Relaxed structures from a DFT study of these cases:
- a 2-atom Ru cluster on bare cubic TaN(100), distorted
- a single Ru adatom on bare cubic TaN(100), distorted
- a 3-atom Ru cluster on bare cubic TaN(100), distorted
- a 4-atom Ru cluster on bare cubic TaN(100), distorted
- a 5-atom Ru cluster on bare cubic TaN(100), distorted
- a 6-atom Ru cluster on bare cubic TaN(100), distorted

They can include metastable forms and reference structures, such as a clean host or a free molecule. Learned potentials proposed many of the starting structures, and made any amorphous part.

A slab (N48Ru6Ta48), relaxed in PBEsol with the first 32 atoms held:
102
Lattice="12.4087 0 0 0 12.4087 0 0 0 23.4" pbc="T T F"
N 0 0 2
N 3.102 0 2
N 6.204 0 2
N 9.307 0 2
Ta 1.551 1.551 2
Ta 4.653 1.551 2
Ta 7.755 1.551 2
Ta 10.858 1.551 2
N 0 3.102 2
N 3.102 3.102 2
N 6.204 3.102 2
N 9.307 3.102 2
Ta 1.551 4.653 2
Ta 4.653 4.653 2
Ta 7.755 4.653 2
Ta 10.858 4.653 2
N 0 6.204 2
N 3.102 6.204 2
N 6.204 6.204 2
N 9.307 6.204 2
Ta 1.551 7.755 2
Ta 4.653 7.755 2
Ta 7.755 7.755 2
Ta 10.858 7.755 2
N 0 9.306 2
N 3.102 9.306 2
N 6.204 9.306 2
N 9.307 9.306 2
Ta 1.551 10.858 2
Ta 4.653 10.858 2
Ta 7.755 10.858 2
Ta 10.858 10.858 2
N 10.875 1.377 4.139
N 1.577 1.71 4.109
N 7.788 1.689 4.129
Ta 3.27 3.101 4.13
Ta 6.065 3.081 4.095
Ta 9.485 3.094 4.091
N 1.551 4.496 4.111
N 7.772 4.487 4.129
N 10.878 4.809 4.148
N 4.668 7.58 4.11
N 10.854 7.605 4.128
N 1.575 7.918 4.103
N 7.773 7.904 4.108
Ta 3.275 9.304 4.127
Ta 9.471 9.338 4.12
N 1.579 10.686 4.106
Ta 6.385 12.381 4.059
Ta 9.168 12.366 4.111
Ta 0.146 0.007 4.198
N 4.675 1.394 4.191
Ta 12.28 3.094 4.186
N 4.672 4.799 4.151
Ta 0.113 6.214 4.221
Ta 2.993 6.192 4.178
Ta 6.34 6.176 4.243
Ta 9.179 6.19 4.179
Ta 6.073 9.3 4.175
Ta 12.277 9.312 4.16
N 7.765 10.679 4.196
N 4.68 11.011 4.171
N 10.893 11.023 4.158
Ta 3.011 12.406 4.206
N 9.423 0.003 6.232
Ta 1.517 1.517 6.2
N 6.218 3.187 6.209
N 9.323 3.196 6.21
Ta 1.552 4.696 6.201
Ta 1.544 7.696 6.198
Ta 4.669 7.734 6.199
Ta 7.706 7.668 6.227
Ta 10.939 7.701 6.244
Ta 1.58 10.884 6.191
N 6.15 12.398 6.186
Ta 7.746 1.535 6.316
Ta 10.931 1.627 6.332
Ta 10.946 4.627 6.284
Ta 4.681 4.678 6.293
Ta 7.748 4.766 6.278
N 9.286 9.187 6.256
Ta 11.006 10.838 6.344
Ta 4.659 10.87 6.316
Ta 4.607 1.571 6.417
N 3.078 3.113 6.399
Ta 7.673 10.786 6.407
N 3.091 0.023 6.522
N 0.095 3.126 6.534
N 9.357 6.213 6.48
N 0.098 9.277 6.465
N 3.108 9.284 6.45
N 6.183 9.257 6.459
N 0.008 12.407 6.547
N 0.035 6.193 6.646
N 3.105 6.206 6.554
N 6.156 6.215 6.623
Ru 9.13 2.628 8.148
Ru 6.329 2.671 8.14
Ru 9.417 9.925 8.089
Ru 6.376 0.134 8.192
Ru 8.874 12.358 8.21
Ru 7.766 1.463 9.803

A slab (N48Ru6Ta48), relaxed in PBEsol with the first 32 atoms held:
102
Lattice="12.4087 0 0 0 12.4087 0 0 0 23.4" pbc="T T F"
N 0 0 2
N 3.102 0 2
N 6.204 0 2
N 9.307 0 2
Ta 1.551 1.551 2
Ta 4.653 1.551 2
Ta 7.755 1.551 2
Ta 10.858 1.551 2
N 0 3.102 2
N 3.102 3.102 2
N 6.204 3.102 2
N 9.307 3.102 2
Ta 1.551 4.653 2
Ta 4.653 4.653 2
Ta 7.755 4.653 2
Ta 10.858 4.653 2
N 0 6.204 2
N 3.102 6.204 2
N 6.204 6.204 2
N 9.307 6.204 2
Ta 1.551 7.755 2
Ta 4.653 7.755 2
Ta 7.755 7.755 2
Ta 10.858 7.755 2
N 0 9.306 2
N 3.102 9.306 2
N 6.204 9.306 2
N 9.307 9.306 2
Ta 1.551 10.858 2
Ta 4.653 10.858 2
Ta 7.755 10.858 2
Ta 10.858 10.858 2
N 4.673 1.373 4.114
N 1.565 1.713 4.122
N 7.762 1.7 4.122
Ta 9.456 3.07 4.094
Ta 12.234 3.104 4.138
N 7.757 4.522 4.127
N 4.664 4.804 4.101
N 10.851 4.803 4.107
Ta 0.118 6.218 4.122
Ta 6.372 6.213 4.108
Ta 9.124 6.228 4.06
N 4.65 7.586 4.106
N 1.55 7.92 4.132
Ta 12.247 9.29 4.145
N 1.553 10.672 4.105
N 7.761 10.691 4.086
N 4.688 11 4.116
N 10.873 11.026 4.077
Ta 0.167 0.003 4.152
Ta 9.184 0.022 4.197
N 10.88 1.381 4.19
Ta 3.232 3.094 4.199
Ta 6.098 3.099 4.165
N 1.543 4.488 4.165
Ta 2.958 6.195 4.2
N 10.855 7.605 4.156
N 7.757 7.895 4.152
Ta 3.246 9.298 4.208
Ta 6.098 9.267 4.154
Ta 9.45 9.286 4.159
Ta 2.998 12.387 4.192
Ta 6.359 12.394 4.179
N 9.205 6.26 6.137
Ta 1.629 1.498 6.239
Ta 4.615 1.528 6.201
N 9.215 3.161 6.235
Ta 4.632 4.616 6.192
Ta 4.631 7.797 6.198
Ta 10.851 10.799 6.164
Ta 1.602 10.882 6.193
Ta 4.622 10.865 6.207
Ta 7.755 10.896 6.183
Ta 7.64 1.519 6.311
N 0.127 3.075 6.254
Ta 1.714 4.663 6.316
Ta 10.76 4.743 6.328
N 0.125 6.197 6.251
N 6.237 6.199 6.285
Ta 1.673 7.716 6.253
Ta 10.925 1.473 6.426
N 6.217 3.159 6.43
N 0.027 9.296 6.384
N 6.252 9.261 6.438
N 9.262 9.326 6.428
N 0.01 12.369 6.47
N 6.169 12.381 6.532
N 9.328 12.387 6.468
N 3.131 3.058 6.586
N 3.208 6.216 6.567
Ta 10.811 7.794 6.598
N 3.11 9.339 6.595
N 3.14 12.378 6.647
Ta 7.815 4.736 6.876
Ta 7.841 7.688 6.891
Ru 9.219 2.49 8.104
Ru 11.806 3.286 8.086
Ru 11.938 6.113 8.13
Ru 9.732 4.884 8.673
Ru 7.615 6.359 8.867
Ru 9.863 7.381 8.884

A slab (N48Ru6Ta48, net moment 0.9 μB), relaxed in r2SCAN+rVV10 with the first 32 atoms held:
102
Lattice="12.4087 0 0 0 12.4087 0 0 0 23.4" pbc="T T F"
N 0 0 2
N 3.102 0 2
N 6.204 0 2
N 9.307 0 2
Ta 1.551 1.551 2
Ta 4.653 1.551 2
Ta 7.755 1.551 2
Ta 10.858 1.551 2
N 0 3.102 2
N 3.102 3.102 2
N 6.204 3.102 2
N 9.307 3.102 2
Ta 1.551 4.653 2
Ta 4.653 4.653 2
Ta 7.755 4.653 2
Ta 10.858 4.653 2
N 0 6.204 2
N 3.102 6.204 2
N 6.204 6.204 2
N 9.307 6.204 2
Ta 1.551 7.755 2
Ta 4.653 7.755 2
Ta 7.755 7.755 2
Ta 10.858 7.755 2
N 0 9.306 2
N 3.102 9.306 2
N 6.204 9.306 2
N 9.307 9.306 2
Ta 1.551 10.858 2
Ta 4.653 10.858 2
Ta 7.755 10.858 2
Ta 10.858 10.858 2
Ta 0.171 0.041 4.146
N 4.669 1.347 4.134
N 1.597 1.742 4.127
N 7.749 1.705 4.125
Ta 9.469 3.049 4.095
Ta 12.229 3.071 4.119
N 7.756 4.504 4.107
N 4.689 4.823 4.126
N 10.85 4.78 4.126
Ta 0.146 6.2 4.087
Ta 6.409 6.218 4.113
Ta 9.117 6.227 4.074
N 4.668 7.579 4.132
N 10.86 7.593 4.12
N 1.542 7.925 4.149
N 7.76 7.915 4.136
N 1.529 10.671 4.132
N 7.773 10.68 4.087
N 4.671 11.022 4.102
N 10.884 11.054 4.063
Ta 9.171 0.034 4.216
Ta 3.268 3.098 4.225
Ta 6.075 3.08 4.174
N 1.552 4.479 4.188
Ta 3.251 9.293 4.229
Ta 6.082 9.283 4.164
Ta 9.464 9.292 4.174
Ta 12.222 9.293 4.152
Ta 2.973 12.389 4.225
Ta 6.374 12.385 4.21
N 10.869 1.383 4.348
Ta 2.963 6.198 4.25
Ta 4.588 1.518 6.224
N 0.107 3.085 6.24
N 9.265 3.138 6.247
Ta 4.636 4.62 6.22
N 0.058 6.199 6.2
N 9.235 6.257 6.163
Ta 4.627 7.81 6.225
Ta 10.805 10.732 6.158
Ta 1.627 10.9 6.216
Ta 4.609 10.875 6.213
Ta 7.719 10.875 6.191
Ta 1.638 1.487 6.258
N 6.27 6.191 6.285
Ta 1.666 7.651 6.309
Ta 7.632 1.517 6.367
N 6.227 3.166 6.43
Ta 1.718 4.698 6.372
Ta 10.816 4.705 6.414
N 0.006 9.274 6.363
N 9.247 9.283 6.437
Ta 10.929 1.464 6.544
N 6.247 9.247 6.477
N 9.336 12.35 6.494
N 12.407 12.339 6.453
N 3.108 3.075 6.614
N 3.257 6.218 6.64
N 3.082 9.322 6.616
N 6.162 12.391 6.575
N 3.14 12.378 6.744
Ta 10.813 7.736 6.763
Ta 7.87 4.715 6.948
Ta 7.844 7.651 6.963
Ru 9.165 2.427 8.14
Ru 11.882 3.198 8.142
Ru 12.094 6.047 8.151
Ru 9.797 4.853 8.717
Ru 7.673 6.351 8.935
Ru 9.948 7.37 8.99

A slab (N48Ru6Ta48, net moment 0.4 μB), relaxed in RPBE with the first 32 atoms held:
102
Lattice="12.4087 0 0 0 12.4087 0 0 0 23.4" pbc="T T F"
N 0 0 2
N 3.102 0 2
N 6.204 0 2
N 9.307 0 2
Ta 1.551 1.551 2
Ta 4.653 1.551 2
Ta 7.755 1.551 2
Ta 10.858 1.551 2
N 0 3.102 2
N 3.102 3.102 2
N 6.204 3.102 2
N 9.307 3.102 2
Ta 1.551 4.653 2
Ta 4.653 4.653 2
Ta 7.755 4.653 2
Ta 10.858 4.653 2
N 0 6.204 2
N 3.102 6.204 2
N 6.204 6.204 2
N 9.307 6.204 2
Ta 1.551 7.755 2
Ta 4.653 7.755 2
Ta 7.755 7.755 2
Ta 10.858 7.755 2
N 0 9.306 2
N 3.102 9.306 2
N 6.204 9.306 2
N 9.307 9.306 2
Ta 1.551 10.858 2
Ta 4.653 10.858 2
Ta 7.755 10.858 2
Ta 10.858 10.858 2
Ta 9.43 3.062 4.129
Ta 12.251 3.083 4.14
Ta 0.124 6.194 4.136
Ta 9.159 6.222 4.117
N 4.648 7.581 4.145
N 7.764 10.691 4.12
N 10.865 11.021 4.113
Ta 0.147 0.014 4.203
N 4.679 1.383 4.165
N 1.56 1.707 4.205
N 7.746 1.689 4.175
Ta 6.096 3.09 4.211
N 7.759 4.52 4.152
N 4.662 4.803 4.155
N 10.843 4.773 4.193
Ta 6.374 6.207 4.155
N 10.862 7.601 4.173
N 1.54 7.902 4.185
N 7.758 7.886 4.162
Ta 6.094 9.27 4.193
Ta 9.444 9.273 4.199
Ta 12.249 9.281 4.189
N 1.538 10.677 4.169
N 4.689 10.989 4.166
Ta 3.016 12.39 4.242
Ta 9.185 0.029 4.278
N 10.868 1.397 4.331
Ta 3.219 3.092 4.267
N 1.533 4.489 4.275
Ta 2.962 6.187 4.293
Ta 3.234 9.298 4.264
Ta 6.346 12.391 4.265
Ta 10.825 10.779 6.244
Ta 4.573 1.487 6.324
N 0.084 3.078 6.311
N 9.26 3.15 6.344
Ta 4.632 4.614 6.296
N 0.041 6.21 6.298
N 9.207 6.271 6.251
Ta 4.625 7.797 6.291
Ta 1.644 10.919 6.311
Ta 4.585 10.915 6.33
Ta 7.74 10.885 6.272
Ta 1.649 1.48 6.387
N 6.273 6.194 6.357
Ta 1.644 7.689 6.382
Ta 7.653 1.514 6.455
N 6.223 3.156 6.51
Ta 1.692 4.666 6.502
Ta 10.821 4.699 6.529
N 0.002 9.286 6.453
N 6.238 9.255 6.528
N 9.254 9.294 6.501
Ta 10.917 1.473 6.614
N 0.001 12.35 6.572
N 9.328 12.358 6.631
N 3.224 6.211 6.726
N 3.098 9.322 6.728
N 6.171 12.388 6.705
N 3.128 3.074 6.75
Ta 10.797 7.75 6.879
N 3.127 12.376 7.002
Ta 7.853 4.742 7.083
Ta 7.817 7.67 7.088
Ru 9.204 2.468 8.281
Ru 11.972 3.213 8.263
Ru 12.128 6.061 8.291
Ru 9.806 4.878 8.885
Ru 7.657 6.385 9.108
Ru 9.961 7.423 9.144

A slab (N48Ru6Ta48, net moment 2.9 μB), relaxed in r2SCAN+rVV10 with the first 32 atoms held:
102
Lattice="12.4087 0 0 0 12.4087 0 0 0 23.4" pbc="T T F"
N 0 0 2
N 3.102 0 2
N 6.204 0 2
N 9.307 0 2
Ta 1.551 1.551 2
Ta 4.653 1.551 2
Ta 7.755 1.551 2
Ta 10.858 1.551 2
N 0 3.102 2
N 3.102 3.102 2
N 6.204 3.102 2
N 9.307 3.102 2
Ta 1.551 4.653 2
Ta 4.653 4.653 2
Ta 7.755 4.653 2
Ta 10.858 4.653 2
N 0 6.204 2
N 3.102 6.204 2
N 6.204 6.204 2
N 9.307 6.204 2
Ta 1.551 7.755 2
Ta 4.653 7.755 2
Ta 7.755 7.755 2
Ta 10.858 7.755 2
N 0 9.306 2
N 3.102 9.306 2
N 6.204 9.306 2
N 9.307 9.306 2
Ta 1.551 10.858 2
Ta 4.653 10.858 2
Ta 7.755 10.858 2
Ta 10.858 10.858 2
Ta 0.148 0.037 4.149
N 10.843 1.529 4.096
N 4.783 1.562 4.118
N 7.748 1.661 4.116
N 1.356 1.812 4.131
Ta 9.331 3.248 4.11
Ta 12.191 3.31 4.149
N 1.573 4.67 4.114
N 4.626 4.691 4.088
Ta 6.415 6.016 4.141
Ta 9.298 6.016 4.118
Ta 12.219 6.025 4.14
N 1.379 7.736 4.115
N 7.806 7.773 4.147
Ta 9.507 9.333 4.073
Ta 12.211 9.339 4.078
N 4.536 11.018 4.101
Ta 6.325 12.355 4.127
Ta 2.964 0.143 4.158
Ta 6.364 3.308 4.167
Ta 3.117 6.352 4.182
N 4.87 7.637 4.154
N 10.81 7.621 4.21
Ta 3.128 9.214 4.242
Ta 6.141 9.391 4.159
N 1.575 10.763 4.179
Ta 9.2 -0.001 4.304
Ta 3.105 3.074 4.258
N 7.835 10.71 4.271
N 10.866 11.06 4.281
N 7.888 4.62 4.904
N 10.728 4.685 4.924
Ta 7.835 1.504 6.243
Ta 1.653 1.618 6.227
Ta 4.536 1.659 6.222
Ta 4.532 4.563 6.239
N 9.314 9.326 6.209
N 0.057 9.351 6.173
Ta 4.641 10.781 6.187
N 0.017 0.07 6.349
Ta 10.73 1.62 6.256
Ta 1.636 4.601 6.256
N 0.145 6.227 6.274
N 6.098 6.235 6.276
Ta 1.673 7.839 6.328
Ta 4.579 7.816 6.305
Ta 1.655 10.799 6.33
N 6.192 0.015 6.399
N 6.212 3.076 6.447
N 12.376 3.101 6.428
N 9.267 6.238 6.404
N 6.223 9.346 6.423
Ta 7.868 10.934 6.402
N 3.135 0.01 6.494
N 3.119 6.216 6.506
Ta 10.884 7.747 6.468
Ta 7.719 7.808 6.545
Ta 10.856 10.946 6.526
N 9.363 0.044 6.692
N 3.154 9.37 6.754
N 3.073 3.069 6.894
Ta 7.852 4.666 6.914
Ta 10.79 4.677 6.931
N 9.293 3.069 6.958
Ru 6.561 6.4 8.248
Ru 9.525 9.277 8.237
Ru 12.122 9.27 8.18
Ru 12.037 6.517 8.323
Ru 9.363 6.673 8.421
Ru 10.878 7.97 9.949

A slab (N48Ru6Ta48, net moment 2.3 μB), relaxed in RPBE with the first 32 atoms held:
102
Lattice="12.4087 0 0 0 12.4087 0 0 0 23.4" pbc="T T F"
N 0 0 2
N 3.102 0 2
N 6.204 0 2
N 9.307 0 2
Ta 1.551 1.551 2
Ta 4.653 1.551 2
Ta 7.755 1.551 2
Ta 10.858 1.551 2
N 0 3.102 2
N 3.102 3.102 2
N 6.204 3.102 2
N 9.307 3.102 2
Ta 1.551 4.653 2
Ta 4.653 4.653 2
Ta 7.755 4.653 2
Ta 10.858 4.653 2
N 0 6.204 2
N 3.102 6.204 2
N 6.204 6.204 2
N 9.307 6.204 2
Ta 1.551 7.755 2
Ta 4.653 7.755 2
Ta 7.755 7.755 2
Ta 10.858 7.755 2
N 0 9.306 2
N 3.102 9.306 2
N 6.204 9.306 2
N 9.307 9.306 2
Ta 1.551 10.858 2
Ta 4.653 10.858 2
Ta 7.755 10.858 2
Ta 10.858 10.858 2
N 4.894 1.536 4.147
N 10.81 1.55 4.141
N 4.626 4.627 4.146
Ta 9.301 9.439 4.143
N 4.612 10.894 4.118
Ta 3.078 0.148 4.222
N 7.792 1.546 4.155
N 1.302 1.553 4.154
Ta 3.094 2.98 4.249
Ta 6.386 3.25 4.198
Ta 9.3 3.224 4.151
Ta 12.223 3.252 4.194
N 1.581 4.636 4.158
Ta 6.395 6.05 4.18
Ta 9.295 6.06 4.164
Ta 12.228 6.053 4.162
Ta 3.11 6.332 4.242
N 1.349 7.756 4.196
N 4.873 7.758 4.167
N 7.818 7.752 4.247
N 10.781 7.752 4.231
Ta 3.085 9.185 4.246
Ta 6.372 9.445 4.204
Ta 12.227 9.45 4.158
N 1.573 10.88 4.159
Ta 6.402 12.248 4.198
Ta 9.305 12.277 4.162
Ta 12.219 12.256 4.194
N 7.878 4.643 4.945
N 10.738 4.663 4.937
N 10.74 10.837 4.924
N 7.892 10.835 4.953
Ta 4.605 10.844 6.242
Ta 7.848 1.544 6.348
Ta 1.627 1.55 6.282
Ta 4.581 1.551 6.271
Ta 10.752 1.567 6.333
Ta 4.598 4.644 6.336
N 0.063 6.209 6.338
N 0.06 9.3 6.33
Ta 1.576 4.667 6.374
N 6.123 6.232 6.358
Ta 4.54 7.742 6.384
Ta 1.594 10.816 6.378
N 6.197 0.001 6.542
N 12.389 0.039 6.493
N 6.21 3.062 6.52
N 12.391 3.06 6.507
N 9.265 6.203 6.533
Ta 1.635 7.77 6.505
N 6.16 9.339 6.546
N 9.305 9.309 6.513
Ta 10.871 7.748 6.609
N 3.099 0.01 6.684
N 3.094 3.073 6.722
N 3.103 6.178 6.67
Ta 7.707 7.8 6.766
N 3.133 9.339 6.759
N 9.293 0.032 7.011
Ta 7.838 4.625 6.996
Ta 10.818 4.597 6.98
Ta 7.841 10.801 6.98
Ta 10.801 10.899 6.966
N 9.301 3.04 7.055
Ru 6.451 6.289 8.37
Ru 12.163 6.37 8.411
Ru 12.204 9.128 8.398
Ru 9.478 9.057 8.545
Ru 9.449 6.43 8.582
Ru 11.027 7.758 10.161
